Relaxed structures: MgCu2VO4

Biaxial strain was applied to MgCu2VO4 in the (0001) plane. Positive strain is tensile. Indices refer to the conventional cell of the ordered crystal (P-6m2). The atoms and the rest of the lattice relaxed, so that the only stress is the imposed one.

MgCu2VO4 (P-6m2), -0.5% biaxial strain in the (0001) plane, relaxed in PBE (Quantum ESPRESSO) (doubtful):
{"group": "P-6m2", "cell": {"a": 3.291, "c": 9.935}, "sites": [["Cu", "2h", "1/3", "2/3", 0.2295], ["Mg", "1a", 0, 0, 0], ["O", "1c", "1/3", "2/3", 0], ["O", "1d", "1/3", "2/3", 0.5], ["O", "2g", 0, 0, 0.3113], ["V", "1b", 0, 0, 0.5]]}

MgCu2VO4 (P-6m2), -1% biaxial strain in the (0001) plane, relaxed in PBE (Quantum ESPRESSO) (doubtful):
{"group": "P-6m2", "cell": {"a": 3.275, "c": 9.989}, "sites": [["Cu", "2h", "1/3", "2/3", 0.2294], ["Mg", "1a", 0, 0, 0], ["O", "1c", "1/3", "2/3", 0], ["O", "1d", "1/3", "2/3", 0.5], ["O", "2g", 0, 0, 0.3123], ["V", "1b", 0, 0, 0.5]]}

MgCu2VO4 (P-6m2), -1.5% biaxial strain in the (0001) plane, relaxed in PBE (Quantum ESPRESSO) (doubtful):
{"group": "P-6m2", "cell": {"a": 3.258, "c": 10.044}, "sites": [["Cu", "2h", "1/3", "2/3", 0.2293], ["Mg", "1a", 0, 0, 0], ["O", "1c", "1/3", "2/3", 0], ["O", "1d", "1/3", "2/3", 0.5], ["O", "2g", 0, 0, 0.3134], ["V", "1b", 0, 0, 0.5]]}

MgCu2VO4 (P-6m2), -1.5% biaxial strain in the (0001) plane, other dimensions held, relaxed in PBE (Quantum ESPRESSO) (doubtful):
{"group": "P-6m2", "cell": {"a": 3.258, "c": 9.879}, "sites": [["Cu", "2h", "1/3", "2/3", 0.2271], ["Mg", "1a", 0, 0, 0], ["O", "1c", "1/3", "2/3", 0], ["O", "1d", "1/3", "2/3", 0.5], ["O", "2g", 0, 0, 0.3106], ["V", "1b", 0, 0, 0.5]]}
